Relaxed structures from a DFT study of randomly placed Lu vacancies in LuSi (Cmcm); 6.2 per 100 lattice sites, or 12% of the Lu sites

They can include metastable forms, forms that only their symmetry keeps from distorting, and reference structures, such as a clean host or a free molecule. Many lattices were held, and may come from another functional. Learned potentials proposed many of the starting structures, and made any amorphous part.

A periodic cell (84 Lu and 96 Si atoms), relaxed in PBEsol with the lattice free:
180
Lattice="-14.4268 5.0731 -0.0116 -4.13 -10.1432 -11.1209 -4.1197 -10.1658 11.1377" pbc="T T T"
Si -6.208 -9.338 -10.217
Lu -14.474 -6.472 -10.233
Si -6.245 -10.909 -8.378
Lu -12.386 -8.68 -8.361
Lu -8.274 -8.742 -8.354
Si -8.301 -5.858 -8.372
Lu -16.476 -8.706 -8.308
Lu -4.132 -8.699 -8.346
Si -16.452 -5.834 -8.312
Si -12.378 -5.834 -8.345
Lu -14.438 -3.678 -8.326
Lu -8.252 -11.58 -6.463
Lu -12.375 -11.546 -6.484
Si -18.568 -9.354 -6.507
Si -14.37 -9.368 -6.468
Si -10.37 -9.396 -6.478
Si -6.196 -9.345 -6.495
Lu -18.597 -6.484 -6.529
Lu -10.303 -6.528 -6.455
Lu -6.194 -6.487 -6.508
Si -16.52 -4.256 -6.486
Si -12.366 -4.293 -6.488
Si -8.229 -4.267 -6.501
Lu -16.497 -1.424 -6.49
Si -14.448 -10.952 -4.653
Si -18.568 -10.941 -4.656
Lu -16.509 -8.721 -4.664
Si -16.457 -5.863 -4.686
Lu -10.295 -3.621 -4.668
Lu -10.302 -13.83 -4.615
Lu -6.179 -13.794 -4.617
Si -10.318 -10.951 -4.622
Si -6.175 -10.939 -4.622
Lu -8.231 -8.713 -4.631
Lu -4.145 -8.72 -4.613
Si -4.133 -5.874 -4.626
Si -12.379 -5.814 -4.625
Si -8.239 -5.849 -4.611
Lu -14.43 -3.702 -4.641
Lu -6.196 -3.635 -4.609
Si -14.432 -0.829 -4.63
Si -16.498 -14.421 -2.779
Si -12.371 -14.445 -2.769
Si -8.233 -14.422 -2.779
Lu -20.585 -11.577 -2.782
Lu -16.505 -11.582 -2.791
Lu -12.383 -11.561 -2.797
Lu -8.259 -11.549 -2.765
Si -18.529 -9.351 -2.777
Si -14.406 -9.411 -2.795
Si -10.338 -9.375 -2.773
Lu -18.535 -6.506 -2.773
Lu -14.418 -6.548 -2.837
Lu -6.191 -6.522 -2.77
Si -16.519 -4.314 -2.776
Si -4.099 -4.277 -2.761
Lu -16.497 -1.454 -2.766
Lu -12.359 -1.45 -2.766
Lu -8.264 -1.378 -2.784
Si -14.44 0.734 -2.774
Si -6.228 -9.396 -2.735
Lu -10.297 -6.492 -2.739
Si -12.3 -4.302 -2.742
Si -8.302 -4.264 -2.747
Si -8.293 -16.013 -0.958
Lu -12.379 1.449 -0.966
Lu -8.254 -18.901 -0.949
Si -16.451 -15.995 -0.903
Si -12.373 -16.02 -0.94
Lu -14.429 -13.857 -0.914
Lu -18.546 -13.795 -0.925
Lu -10.308 -13.83 -0.939
Lu -6.18 -13.794 -0.925
Si -14.454 -10.991 -0.929
Si -6.182 -10.959 -0.904
Si -18.544 -10.939 -0.913
Si -10.327 -10.946 -0.935
Lu -16.465 -8.718 -0.919
Lu -12.429 -8.72 -0.892
Lu -4.144 -8.706 -0.894
Si -16.424 -5.86 -0.896
Si -12.425 -5.871 -0.928
Si -8.19 -5.805 -0.926
Si -4.151 -5.844 -0.9
Lu -14.451 -3.728 -0.888
Lu -6.153 -3.692 -0.896
Lu -2.045 -3.622 -0.906
Si -14.429 -0.839 -0.921
Si -6.155 -0.798 -0.904
Si -2.075 -0.785 -0.905
Si -10.325 -0.732 -0.94
Lu -8.239 1.457 -0.883
Lu -10.286 -16.666 0.948
Si -12.368 -14.468 0.922
Si -20.623 -14.436 0.925
Si -8.231 -14.433 0.926
Lu -20.619 -11.58 0.913
Lu -16.503 -11.611 0.943
Lu -12.372 -11.618 0.928
Lu -8.259 -11.547 0.908
Si -14.445 -9.432 0.937
Si -10.278 -9.367 0.894
Si -6.216 -9.395 0.938
Si -18.54 -9.337 0.936
Lu -10.277 -6.466 0.872
Si -12.288 -4.32 0.891
Si -8.286 -4.284 0.902
Si -4.097 -4.314 0.935
Lu -16.477 -1.462 0.934
Lu -12.354 -1.459 0.913
Lu -8.301 -1.445 0.915
Si -6.19 0.743 0.935
Si -14.402 0.786 0.915
Si -10.326 0.812 0.928
Lu -14.39 3.655 0.943
Si -16.488 -14.442 0.955
Lu -18.558 -6.446 0.956
Si -16.569 -4.306 0.966
Lu -12.383 -8.724 2.743
Lu -14.392 -3.722 2.738
Lu -6.171 -3.682 2.737
Si -8.244 -16.011 2.794
Lu -14.422 -13.859 2.792
Lu -10.303 -13.786 2.79
Lu -6.188 -13.796 2.807
Si -18.558 -10.962 2.777
Si -14.443 -10.983 2.8
Si -6.21 -10.963 2.78
Si -10.314 -10.926 2.785
Lu -16.472 -8.717 2.795
Lu -8.258 -8.712 2.782
Si -16.378 -5.877 2.763
Si -12.397 -5.866 2.756
Si -8.181 -5.83 2.755
Si -4.152 -5.848 2.769
Lu -10.299 -3.657 2.794
Lu -2.054 -3.629 2.761
Si -14.425 -0.826 2.768
Si -10.32 -0.792 2.779
Si -6.149 -0.8 2.757
Lu -16.501 -11.6 4.641
Si -18.547 -9.36 4.649
Si -6.16 -9.418 4.642
Lu -18.533 -6.457 4.58
Lu -10.3 -6.514 4.631
Lu -6.143 -6.541 4.611
Si -16.534 -4.327 4.609
Si -12.353 -4.291 4.625
Si -8.241 -4.29 4.63
Si -4.094 -4.285 4.628
Lu -16.513 -1.461 4.601
Lu -12.371 -1.44 4.619
Si -8.243 -14.426 4.667
Lu -8.254 -11.58 4.673
Lu -12.374 -11.54 4.66
Si -14.402 -9.391 4.657
Si -10.344 -9.364 4.663
Lu -14.412 -6.544 4.692
Lu -6.157 -13.802 6.518
Si -14.449 -10.958 6.509
Si -10.31 -10.949 6.506
Si -6.141 -10.947 6.521
Lu -16.543 -8.72 6.519
Lu -8.196 -8.716 6.505
Si -16.502 -5.857 6.51
Si -8.193 -5.86 6.505
Si -4.156 -5.866 6.509
Si -12.356 -5.843 6.485
Lu -14.431 -3.654 6.469
Lu -10.294 -3.641 6.496
Lu -4.131 -8.767 6.565
Lu -8.266 -11.587 8.344
Si -14.381 -9.358 8.318
Lu -14.372 -6.514 8.345
Lu -10.339 -6.533 8.306
Si -16.466 -4.272 8.338
Si -10.355 -9.398 8.356
Si -6.19 -9.43 8.377
Lu -8.265 -8.743 10.219
Si -16.523 -5.854 10.152

A periodic cell (84 Lu and 96 Si atoms), relaxed in PBEsol with the lattice free:
180
Lattice="0.0005 -0.0193 14.8334 -14.4412 5.075 -0.007 -6.1933 -15.2364 0.0196" pbc="T T T"
Si -8.352 -14.458 0.919
Lu -12.353 -11.632 0.941
Lu -8.269 -11.625 0.939
Si -18.497 -9.36 0.911
Si -14.439 -9.391 0.911
Si -10.294 -9.401 0.948
Si -6.15 -9.418 0.904
Lu -18.561 -6.517 0.909
Lu -14.49 -6.547 0.903
Lu -6.122 -6.531 0.898
Si -16.572 -4.305 0.903
Si -12.388 -4.292 0.928
Si -8.246 -4.306 0.906
Si -4.107 -4.231 0.91
Lu -12.38 -1.462 0.919
Lu -16.544 -1.442 0.881
Lu -4.169 -1.35 0.888
Si -14.441 0.77 0.93
Si -6.201 0.767 0.924
Lu -8.269 -1.402 0.968
Si -10.297 0.722 0.955
Lu -6.198 -13.868 2.736
Si -12.357 -5.869 2.745
Si -2.014 -0.776 2.745
Si -12.367 4.335 2.72
Si -10.316 -10.979 2.795
Si -6.203 -10.968 2.783
Si -14.466 -10.908 2.756
Lu -16.492 -8.772 2.774
Lu -12.357 -8.709 2.758
Lu -8.238 -8.718 2.765
Lu -4.133 -8.726 2.81
Si -16.506 -5.887 2.773
Si -8.287 -5.856 2.755
Si -4.114 -5.855 2.768
Lu -14.467 -3.67 2.758
Lu -10.318 -3.706 2.779
Lu -6.19 -3.628 2.75
Lu -2.054 -3.636 2.788
Si -14.458 -0.82 2.762
Si -10.343 -0.835 2.787
Si -6.197 -0.793 2.788
Lu -12.396 1.447 2.764
Lu -4.107 1.411 2.822
Lu -16.473 -11.622 4.622
Lu -12.405 -11.6 4.593
Si -18.563 -9.379 4.62
Si -14.424 -9.367 4.634
Si -10.305 -9.365 4.639
Si -6.199 -9.347 4.638
Lu -18.575 -6.518 4.641
Lu -14.442 -6.523 4.637
Lu -10.328 -6.527 4.646
Lu -6.186 -6.453 4.643
Si -16.506 -4.291 4.643
Si -12.404 -4.305 4.628
Lu -12.393 -1.455 4.631
Lu -16.499 -1.434 4.622
Lu -8.255 -1.416 4.633
Lu -4.129 -1.443 4.633
Si -10.268 0.738 4.609
Si -14.43 0.785 4.612
Si -6.244 0.785 4.623
Lu -14.433 3.64 4.643
Si -8.259 -14.462 4.659
Lu -8.253 -11.585 4.665
Si -8.208 -4.3 4.664
Si -4.153 -4.282 4.668
Lu -6.186 -13.807 6.509
Si -6.187 -10.953 6.502
Si -14.408 -10.946 6.504
Si -10.375 -10.949 6.538
Lu -12.369 -8.799 6.535
Lu -16.504 -8.739 6.502
Lu -8.245 -8.722 6.505
Lu -4.132 -8.722 6.499
Si -16.517 -5.892 6.5
Si -12.391 -5.914 6.494
Si -8.275 -5.871 6.496
Si -4.099 -5.872 6.499
Lu -14.458 -3.674 6.503
Lu -10.35 -3.672 6.507
Lu -2.034 -3.662 6.499
Si -14.437 -0.825 6.496
Si -10.313 -0.82 6.503
Si -6.189 -0.755 6.485
Si -2.086 -0.814 6.501
Lu -12.363 1.409 6.469
Lu -8.249 1.437 6.528
Lu -4.142 1.441 6.483
Si -12.353 4.265 6.458
Lu -6.181 -6.402 8.339
Lu -8.207 -1.502 8.326
Si -14.424 0.782 8.338
Si -6.191 0.766 8.346
Lu -14.421 3.641 8.312
Si -8.264 -14.44 8.355
Lu -16.522 -11.603 8.363
Lu -8.233 -11.581 8.357
Si -18.571 -9.356 8.354
Si -14.451 -9.379 8.366
Si -10.283 -9.362 8.375
Si -6.183 -9.331 8.377
Lu -18.58 -6.512 8.358
Lu -14.456 -6.535 8.354
Lu -10.34 -6.54 8.374
Si -8.227 -4.363 8.364
Si -16.53 -4.286 8.364
Si -12.394 -4.307 8.36
Si -4.15 -4.343 8.36
Lu -4.182 -1.487 8.364
Lu -16.492 -1.443 8.364
Lu -12.378 -1.446 8.367
Si -10.315 0.777 8.353
Lu -10.329 -13.789 10.168
Lu -6.193 -13.818 10.236
Si -14.373 -10.973 10.194
Si -6.206 -10.964 10.24
Si -10.359 -10.944 10.193
Lu -12.388 -8.8 10.206
Lu -16.502 -8.734 10.189
Lu -4.165 -8.686 10.238
Si -16.513 -5.877 10.233
Si -12.412 -5.909 10.215
Si -8.25 -5.868 10.221
Si -4.13 -5.83 10.231
Lu -14.467 -3.675 10.23
Lu -10.321 -3.664 10.206
Lu -2.024 -3.652 10.202
Si -14.439 -0.814 10.207
Si -10.246 -0.801 10.227
Si -6.244 -0.764 10.218
Si -2.066 -0.804 10.184
Lu -12.375 1.416 10.204
Lu -8.251 1.375 10.228
Si -12.38 4.281 10.202
Lu -8.202 -8.708 10.254
Lu -10.353 -6.531 12.026
Si -8.243 -4.366 12.042
Si -4.137 -4.255 12.03
Lu -14.428 3.631 12.032
Si -8.32 -14.491 12.089
Lu -16.509 -11.571 12.083
Lu -12.361 -11.636 12.13
Lu -8.284 -11.63 12.063
Si -18.512 -9.398 12.104
Si -14.478 -9.431 12.108
Si -10.296 -9.371 12.069
Si -6.151 -9.429 12.127
Lu -14.457 -6.552 12.085
Lu -18.569 -6.499 12.09
Si -16.577 -4.296 12.1
Si -12.4 -4.312 12.066
Lu -12.399 -1.456 12.051
Lu -16.502 -1.43 12.069
Lu -4.122 -1.391 12.07
Si -14.416 0.781 12.083
Si -10.344 0.781 12.07
Si -6.137 0.766 12.069
Si -14.444 -10.969 13.947
Si -6.214 -11.033 13.915
Si -10.302 -10.947 13.921
Lu -12.336 -8.742 13.941
Lu -8.263 -8.727 13.937
Si -16.521 -5.87 13.906
Si -12.336 -5.892 13.941
Si -8.226 -5.885 13.889
Si -4.158 -5.782 13.87
Lu -14.438 -3.688 13.919
Lu -10.301 -3.703 13.894
Lu -6.212 -3.658 13.875
Lu -2.032 -3.617 13.913
Si -14.445 -0.831 13.914
Si -10.306 -0.819 13.886
Si -6.267 -0.778 13.889
Si -2.01 -0.792 13.921
Lu -8.305 1.378 13.91
Si -12.378 4.324 13.927
Lu -6.193 -13.902 13.958
Lu -12.362 1.461 13.965

A periodic cell (84 Lu and 96 Si atoms), relaxed in PBEsol with the lattice free:
180
Lattice="-0.0039 10.1466 -11.131 -0.0017 -10.158 -11.1414 -16.479 0.0018 -0.004" pbc="T T T"
Si -14.433 0.806 -21.362
Si -10.31 0.781 -21.355
Si -6.188 0.7 -21.35
Si -14.447 -0.795 -19.497
Si -10.259 -0.751 -19.505
Si -6.215 -0.781 -19.484
Si -2.06 -0.795 -19.519
Lu -8.242 1.336 -19.533
Lu -4.125 1.43 -19.492
Lu -0.005 1.417 -19.481
Lu -12.377 1.452 -19.526
Lu -4.1 -1.436 -17.653
Si -10.315 0.726 -17.662
Lu -12.381 -1.36 -17.627
Lu -0.017 -1.437 -17.634
Si -6.211 0.724 -17.634
Si -14.38 0.773 -17.609
Si -2.075 0.806 -17.63
Lu -14.396 3.634 -17.637
Lu -10.289 3.585 -17.562
Lu -6.233 3.58 -17.6
Lu -2.073 3.645 -17.608
Si -16.427 -5.859 -15.757
Si -4.177 -5.857 -15.765
Lu -14.408 -3.674 -15.758
Lu -6.203 -3.691 -15.768
Lu -10.282 -3.581 -15.829
Lu -2.068 -3.648 -15.796
Si -14.46 -0.803 -15.773
Si -6.206 -0.822 -15.813
Si -2.07 -0.788 -15.775
Si -10.224 -0.738 -15.809
Lu -4.133 1.423 -15.771
Lu -0.022 1.417 -15.754
Si -16.439 4.263 -15.754
Si -12.36 4.318 -15.775
Si -8.191 -5.856 -15.75
Si -12.403 -5.791 -15.742
Si -8.23 4.283 -15.739
Si -4.206 4.283 -15.722
Lu -12.352 -1.319 -13.952
Si -10.243 0.743 -13.973
Lu -2.07 -6.479 -13.928
Lu -10.3 -6.425 -13.891
Si -8.309 -4.31 -13.894
Si -4.115 -4.291 -13.929
Si -0.015 -4.271 -13.937
Si -12.257 -4.238 -13.886
Lu -4.117 -1.463 -13.939
Lu -8.22 -1.44 -13.924
Lu -0.034 -1.443 -13.914
Si -14.389 0.735 -13.921
Si -6.22 0.674 -13.947
Si -2.091 0.816 -13.915
Lu -14.349 3.59 -13.908
Lu -10.372 3.588 -13.932
Lu -2.046 3.706 -13.88
Si -4.062 5.844 -13.879
Si -0.016 5.835 -13.872
Si -12.347 5.898 -13.915
Si -8.286 5.859 -13.922
Lu -16.467 -8.693 -12.096
Lu -4.176 -8.674 -12.072
Lu -12.38 -8.648 -12.076
Si -16.437 -5.837 -12.108
Si -12.441 -5.808 -12.105
Si -8.144 -5.836 -12.099
Si -4.158 -5.827 -12.065
Lu -14.435 -3.678 -12.092
Lu -2.059 -3.629 -12.077
Si -6.162 -0.875 -12.07
Si -14.431 -0.813 -12.08
Si -2.085 -0.781 -12.061
Si -10.283 -0.748 -12.098
Lu -8.19 1.415 -12.097
Lu -4.167 1.441 -12.091
Lu -0.021 1.423 -12.072
Si -16.424 4.251 -12.064
Si -12.335 4.336 -12.066
Si -8.246 4.273 -12.101
Si -4.218 4.285 -12.087
Lu -6.233 6.422 -12.079
Lu -14.385 6.5 -12.05
Lu -10.29 6.538 -12.061
Lu -8.221 -8.715 -12.035
Lu -6.162 -3.786 -12.038
Si -6.231 9.305 -12.032
Lu -12.341 -1.423 -10.255
Lu -2.078 3.699 -10.258
Si -0.039 5.848 -10.251
Si -2.071 -9.32 -10.232
Lu -14.447 -6.48 -10.185
Lu -2.029 -6.48 -10.226
Si -8.283 -4.373 -10.227
Si -12.345 -4.288 -10.242
Si -4.077 -4.301 -10.194
Si -0.015 -4.277 -10.208
Lu -8.254 -1.523 -10.234
Lu -4.115 -1.456 -10.192
Lu -0.016 -1.425 -10.21
Si -6.188 0.738 -10.224
Si -14.371 0.76 -10.248
Si -10.318 0.754 -10.243
Si -2.086 0.817 -10.211
Lu -14.374 3.628 -10.209
Lu -10.32 3.611 -10.23
Lu -6.201 3.612 -10.188
Si -8.268 5.779 -10.209
Si -4.1 5.841 -10.24
Si -12.326 5.905 -10.191
Lu -4.078 8.705 -10.222
Lu -0.026 8.711 -10.242
Lu -12.37 8.754 -10.207
Si -8.26 -5.867 -8.354
Si -4.172 -5.871 -8.362
Si -12.302 -5.829 -8.377
Lu -10.306 -3.707 -8.377
Lu -6.194 -3.729 -8.378
Lu -14.417 -3.634 -8.357
Si -6.197 -0.87 -8.351
Si -14.417 -0.798 -8.372
Si -10.287 -0.816 -8.37
Lu -16.475 1.432 -8.38
Lu -8.246 1.372 -8.361
Si -8.27 4.217 -8.352
Si -16.468 4.283 -8.373
Si -12.333 4.287 -8.36
Si -4.136 4.281 -8.36
Lu -14.429 6.509 -8.378
Lu -10.253 6.546 -8.356
Lu -6.229 6.517 -8.383
Si -16.476 -5.873 -8.336
Lu -2.052 -3.646 -8.319
Si -2.063 -0.787 -8.345
Lu -12.344 1.423 -8.343
Lu -4.136 1.416 -8.35
Lu -2.056 6.495 -8.346
Si -16.462 -4.277 -6.477
Si -12.363 -4.266 -6.503
Si -8.269 -4.325 -6.494
Si -4.12 -4.31 -6.479
Lu -12.357 -1.415 -6.483
Lu -8.245 -1.448 -6.474
Lu -4.125 -1.446 -6.49
Lu -0.001 -1.415 -6.484
Si -14.42 0.814 -6.493
Si -10.293 0.81 -6.481
Si -6.189 0.77 -6.482
Si -2.063 0.815 -6.487
Lu -6.186 3.627 -6.521
Lu -14.404 3.665 -6.52
Lu -10.305 3.652 -6.456
Lu -2.065 3.653 -6.468
Si -8.248 5.802 -6.514
Si -12.329 5.915 -6.502
Si -4.14 5.876 -6.507
Si -0.002 5.865 -6.496
Lu -6.188 -3.722 -4.591
Lu -2.049 -3.653 -4.637
Lu -14.421 -3.648 -4.616
Lu -10.311 -3.622 -4.637
Si -14.423 -0.794 -4.633
Si -10.302 -0.77 -4.63
Si -6.171 -0.836 -4.627
Si -2.068 -0.79 -4.612
Lu -16.467 1.448 -4.627
Lu -8.216 1.44 -4.621
Lu -4.152 1.433 -4.63
Lu -12.375 1.477 -4.634
Lu -12.349 -1.392 -2.773
Lu -8.254 -1.438 -2.799
Lu -0.01 -1.444 -2.765
Si -6.184 0.72 -2.761
Si -14.415 0.783 -2.785
Si -10.307 0.847 -2.765
Si -2.082 0.837 -2.784
Lu -4.115 -1.464 -2.749
Si -14.42 -0.791 -0.937
Si -10.257 -0.736 -0.916
Si -2.069 -0.725 -0.941
